Relaxed structures from a DFT study of the aqueous equilibrium [Au(CH4N2S)(H2O)]⁺ + CH4N2S ⇌ [Au(CH4N2S)2]⁺ + H2O; ligand, in any protonation state: thiourea

They can include metastable forms and fragments. Learned potentials proposed many of the starting structures.

A dissolved species (1 Au, 2 C, 8 H, 4 N and 2 S atoms, charge +1, singlet), relaxed in B3LYP-D4 in a continuum of water:
17
pbc="F F F"
Au 0.518 0.969 0.628
N -3.817 0.796 2.092
C -2.7 0.8 1.363
N -2.781 0.688 0.041
S -1.193 0.954 2.215
H -3.78 0.883 3.103
H -4.731 0.704 1.653
H -1.942 0.687 -0.531
H -3.684 0.603 -0.424
N 3.876 -0.657 -2.019
C 2.855 -0.51 -1.175
N 2.314 -1.585 -0.608
S 2.297 1.108 -0.874
H 4.252 -1.578 -2.236
H 4.307 0.149 -2.461
H 1.539 -1.492 0.041
H 2.67 -2.519 -0.809

A dissolved species (1 Au, 2 C, 8 H, 4 N and 2 S atoms, charge +1, singlet), relaxed in B3LYP-D4 in a continuum of water:
17
pbc="F F F"
Au -1.235 -0.429 0.5
N -0.667 2.214 -1.476
C -1.38 2.718 -0.473
N -1.685 4.016 -0.472
S -1.946 1.764 0.865
H -0.421 1.229 -1.493
H -0.353 2.805 -2.245
H -1.381 4.629 -1.226
H -2.23 4.423 0.282
N 1.769 -1.832 1.03
C 1.012 -2.845 0.621
N 1.543 -4.065 0.529
S -0.66 -2.669 0.184
H 2.747 -1.973 1.279
H 1.383 -0.896 1.106
H 2.519 -4.234 0.767
H 0.984 -4.856 0.223

A dissolved species (1 Au, 2 C, 8 H, 4 N and 2 S atoms, charge +1, singlet), relaxed in B3LYP-D4 in a continuum of water:
17
pbc="F F F"
Au -0.136 -0.079 1.229
N -0.176 2.905 -0.322
C 0.891 2.968 0.469
N 1.662 4.055 0.444
S 1.344 1.695 1.562
H -0.778 2.087 -0.314
H -0.406 3.671 -0.953
H 2.489 4.121 1.03
H 1.444 4.842 -0.164
N 0.243 -2.8 -0.701
C -0.929 -2.993 -0.104
N -1.629 -4.095 -0.375
S -1.616 -1.872 1.034
H 0.612 -3.48 -1.362
H 0.793 -1.968 -0.506
H -2.529 -4.264 0.064
H -1.28 -4.791 -1.031

A dissolved species (1 Au, 2 C, 8 H, 4 N and 2 S atoms, charge +1, singlet), relaxed in B3LYP-D4 in a continuum of water:
17
pbc="F F F"
Au 0.78 -0.482 0.943
N 2.801 -1.471 -3.038
C 1.946 -1.326 -2.026
N 0.678 -1.697 -2.182
S 2.566 -0.653 -0.549
H 2.501 -1.863 -3.929
H 3.773 -1.194 -2.944
H 0.013 -1.596 -1.421
H 0.35 -2.085 -3.065
N -1.348 2.063 1.377
C -1.715 1.185 2.306
N -2.738 1.474 3.111
S -0.922 -0.344 2.535
H -0.571 1.862 0.755
H -1.836 2.951 1.271
H -3.24 2.356 3.028
H -3.039 0.821 3.829

A dissolved species with 12 outer waters (1 Au, 2 C, 32 H, 4 N, 12 O and 2 S atoms, charge +1, singlet), relaxed in B3LYP-D4 in a continuum of water:
53
pbc="F F F"
Au 1.107 2.759 1.04
N -2.439 2.161 3.756
C -1.687 2.356 2.675
N -2.051 1.794 1.523
S -0.258 3.333 2.85
H -2.148 2.508 4.665
H -3.321 1.655 3.696
H -1.584 2.056 0.659
H -2.906 1.217 1.477
N 3.5 -0.004 -1.668
C 2.929 0.573 -0.618
N 2.721 -0.13 0.489
S 2.5 2.265 -0.766
H 3.753 -0.993 -1.602
H 3.597 0.487 -2.57
H 2.275 0.287 1.3
H 2.951 -1.13 0.492
O -2.639 1.666 -2.04
H -2.941 0.828 -1.599
H -2.784 2.367 -1.387
O -3.246 -0.746 -0.937
H -3.572 -0.606 -0.019
H -2.328 -1.088 -0.845
O -0.07 0.825 -2.33
H 0.55 1.428 -1.878
H -0.968 1.238 -2.236
O 0.969 0.597 -4.852
H 0.878 -0.329 -5.122
H 0.539 0.648 -3.962
O -0.502 -1.46 -0.843
H -0.26 -0.642 -1.342
H -0.317 -1.262 0.102
O 3.571 1.254 -4.247
H 2.659 1.001 -4.537
H 4.166 0.82 -4.875
O -0.401 -0.825 1.858
H -0.84 0.025 1.68
H 0.358 -0.586 2.44
O -2.585 -1.799 3.23
H -1.738 -1.555 2.783
H -2.692 -2.749 3.073
O 1.122 -3.479 -1.675
H 0.733 -4.309 -1.361
H 0.502 -2.768 -1.366
O 3.48 -2.721 -0.534
H 2.652 -3.098 -0.926
H 4.027 -3.481 -0.287
O 1.535 0.024 3.621
H 2.467 -0.245 3.615
H 1.555 0.993 3.574
O -4.107 -0.182 1.655
H -3.67 -0.819 2.277
H -5.045 -0.16 1.896
